Relaxed structures from a DFT study of these cases:
- a 2-atom Al cluster on Ir(111)
- a single Al adatom on Ir(111)
- a 3-atom Al cluster on Ir(111)
- a 4-atom Al cluster on Ir(111)
- a 5-atom Al cluster on Ir(111)
- a 6-atom Al cluster on Ir(111)

They can include metastable forms and reference structures, such as a clean host or a free molecule. Learned potentials proposed many of the starting structures, and made any amorphous part.

A slab (Al6Ir64), relaxed in PBEsol with the first 32 atoms held:
70
Lattice="10.834 0 0 5.417 9.3825 0 0 0 25.0764" pbc="T T F"
Ir 1.355 0.782 1.998
Ir 4.063 0.782 1.998
Ir 6.772 0.782 1.998
Ir 9.48 0.782 1.998
Ir 2.708 3.127 1.998
Ir 5.417 3.127 1.998
Ir 8.125 3.127 1.998
Ir 10.834 3.127 1.998
Ir 4.063 5.473 1.998
Ir 6.772 5.473 1.998
Ir 9.48 5.473 1.998
Ir 12.188 5.473 1.998
Ir 5.417 7.819 1.998
Ir 8.125 7.819 1.998
Ir 10.834 7.819 1.998
Ir 13.542 7.819 1.998
Ir 2.708 1.564 4.21
Ir 5.417 1.564 4.21
Ir 8.125 1.564 4.21
Ir 10.834 1.564 4.21
Ir 4.063 3.909 4.21
Ir 6.772 3.909 4.21
Ir 9.48 3.909 4.21
Ir 12.189 3.909 4.21
Ir 5.417 6.255 4.21
Ir 8.125 6.255 4.21
Ir 10.834 6.255 4.21
Ir 13.542 6.255 4.21
Ir 6.772 8.601 4.21
Ir 9.48 8.601 4.21
Ir 12.188 8.601 4.21
Ir 14.897 8.601 4.21
Ir 5.408 0 6.377
Ir 8.136 -0.001 6.378
Ir 1.355 2.344 6.407
Ir 4.058 2.337 6.377
Ir 6.772 2.346 6.383
Ir 9.486 2.337 6.377
Ir 5.422 4.701 6.377
Ir 8.121 4.701 6.376
Ir 10.836 4.693 6.396
Ir 13.541 4.693 6.395
Ir 4.065 7.038 6.407
Ir 6.772 7.041 6.401
Ir 9.478 7.038 6.407
Ir 12.188 7.035 6.396
Ir 5.42 9.381 6.401
Ir 8.123 9.381 6.401
Ir 6.771 0.808 8.545
Ir 5.44 3.115 8.545
Ir 8.103 3.115 8.545
Ir 1.355 0.746 8.634
Ir 4.082 0.793 8.551
Ir 9.461 0.793 8.551
Ir 2.762 3.105 8.616
Ir 10.781 3.105 8.616
Ir 4.108 5.439 8.615
Ir 9.434 5.438 8.615
Ir 6.771 5.451 8.551
Ir 12.188 5.473 8.607
Ir 5.448 7.837 8.634
Ir 8.095 7.837 8.634
Ir 10.841 7.876 8.616
Ir 13.536 7.875 8.616
Al 1.354 2.296 10.544
Al 4.106 7.061 10.544
Al 9.437 7.061 10.544
Al 2.79 4.644 10.606
Al 10.753 4.644 10.605
Al 12.188 7.13 10.606

A slab (Al6Ir64), relaxed in RPBE with the first 32 atoms held:
70
Lattice="10.9924 0 0 5.4962 9.5197 0 0 0 25.4431" pbc="T T F"
Ir 1.375 0.794 2.027
Ir 4.122 0.794 2.027
Ir 6.871 0.794 2.027
Ir 9.619 0.794 2.027
Ir 2.748 3.173 2.027
Ir 5.496 3.173 2.027
Ir 8.244 3.173 2.027
Ir 10.992 3.173 2.027
Ir 4.122 5.553 2.027
Ir 6.871 5.553 2.027
Ir 9.619 5.553 2.027
Ir 12.367 5.553 2.027
Ir 5.496 7.933 2.027
Ir 8.244 7.933 2.027
Ir 10.992 7.933 2.027
Ir 13.74 7.933 2.027
Ir 2.748 1.586 4.272
Ir 5.496 1.586 4.272
Ir 8.244 1.586 4.272
Ir 10.992 1.586 4.272
Ir 4.122 3.966 4.272
Ir 6.871 3.966 4.272
Ir 9.619 3.966 4.272
Ir 12.367 3.966 4.272
Ir 5.496 6.347 4.272
Ir 8.244 6.347 4.272
Ir 10.992 6.347 4.272
Ir 13.74 6.347 4.272
Ir 6.871 8.727 4.272
Ir 9.619 8.727 4.272
Ir 12.367 8.727 4.272
Ir 15.115 8.727 4.272
Ir 2.747 0.001 6.481
Ir 8.242 0.007 6.49
Ir 4.127 2.385 6.474
Ir 6.884 2.381 6.508
Ir 9.607 2.387 6.506
Ir 12.365 2.387 6.466
Ir 8.25 4.748 6.507
Ir 5.507 4.753 6.474
Ir 10.985 4.758 6.49
Ir 13.732 4.761 6.475
Ir 6.869 7.134 6.475
Ir 9.627 7.136 6.469
Ir 12.366 7.14 6.487
Ir 15.109 7.147 6.475
Ir 11 9.515 6.469
Ir 16.482 9.518 6.467
Ir 1.401 0.778 8.67
Ir 4.097 0.783 8.675
Ir 6.809 0.763 8.742
Ir 9.677 0.754 8.739
Ir 11.056 3.143 8.74
Ir 2.76 3.169 8.664
Ir 5.428 3.204 8.724
Ir 4.116 5.557 8.667
Ir 6.81 5.597 8.723
Ir 9.615 5.622 8.742
Ir 5.506 7.925 8.664
Ir 10.972 7.946 8.668
Ir 8.241 7.96 8.676
Ir 8.233 3.18 8.849
Ir 12.415 5.571 8.752
Ir 13.749 7.882 8.751
Al 9.866 2.236 10.73
Al 6.569 2.304 10.717
Al 11.024 4.799 10.658
Al 8.16 5.064 10.716
Al 13.723 9.471 10.659
Al 8.243 3.18 12.543

A slab (Al6Ir64), relaxed in PBEsol with the first 32 atoms held:
70
Lattice="10.834 0 0 5.417 9.3825 0 0 0 25.0764" pbc="T T F"
Ir 1.355 0.782 1.998
Ir 4.063 0.782 1.998
Ir 6.772 0.782 1.998
Ir 9.48 0.782 1.998
Ir 2.708 3.127 1.998
Ir 5.417 3.127 1.998
Ir 8.125 3.127 1.998
Ir 10.834 3.127 1.998
Ir 4.063 5.473 1.998
Ir 6.772 5.473 1.998
Ir 9.48 5.473 1.998
Ir 12.188 5.473 1.998
Ir 5.417 7.819 1.998
Ir 8.125 7.819 1.998
Ir 10.834 7.819 1.998
Ir 13.542 7.819 1.998
Ir 2.708 1.564 4.21
Ir 5.417 1.564 4.21
Ir 8.125 1.564 4.21
Ir 10.834 1.564 4.21
Ir 4.063 3.909 4.21
Ir 6.772 3.909 4.21
Ir 9.48 3.909 4.21
Ir 12.189 3.909 4.21
Ir 5.417 6.255 4.21
Ir 8.125 6.255 4.21
Ir 10.834 6.255 4.21
Ir 13.542 6.255 4.21
Ir 6.772 8.601 4.21
Ir 9.48 8.601 4.21
Ir 12.188 8.601 4.21
Ir 14.897 8.601 4.21
Ir 2.708 0.001 6.389
Ir 8.122 0.005 6.398
Ir 4.067 2.348 6.385
Ir 6.784 2.349 6.417
Ir 9.471 2.351 6.41
Ir 12.19 2.351 6.378
Ir 5.426 4.686 6.384
Ir 8.13 4.68 6.416
Ir 10.828 4.692 6.397
Ir 13.535 4.692 6.386
Ir 6.772 7.033 6.385
Ir 9.487 7.035 6.383
Ir 12.187 7.038 6.398
Ir 14.893 7.044 6.386
Ir 10.839 9.379 6.382
Ir 16.248 9.379 6.379
Ir 2.721 3.123 8.545
Ir 4.055 5.477 8.546
Ir 5.427 7.81 8.545
Ir 9.53 0.741 8.6
Ir 1.379 0.768 8.552
Ir 4.04 0.773 8.556
Ir 6.715 0.755 8.612
Ir 10.895 3.104 8.601
Ir 5.353 3.159 8.592
Ir 6.711 5.513 8.591
Ir 9.476 5.535 8.611
Ir 12.233 5.49 8.621
Ir 8.122 7.843 8.556
Ir 10.815 7.83 8.552
Ir 13.55 7.77 8.62
Ir 8.124 3.13 8.725
Al 10.86 4.729 10.515
Al 13.522 9.336 10.514
Al 9.804 2.156 10.579
Al 6.464 2.279 10.569
Al 8.028 5.003 10.568
Al 8.19 3.103 12.321
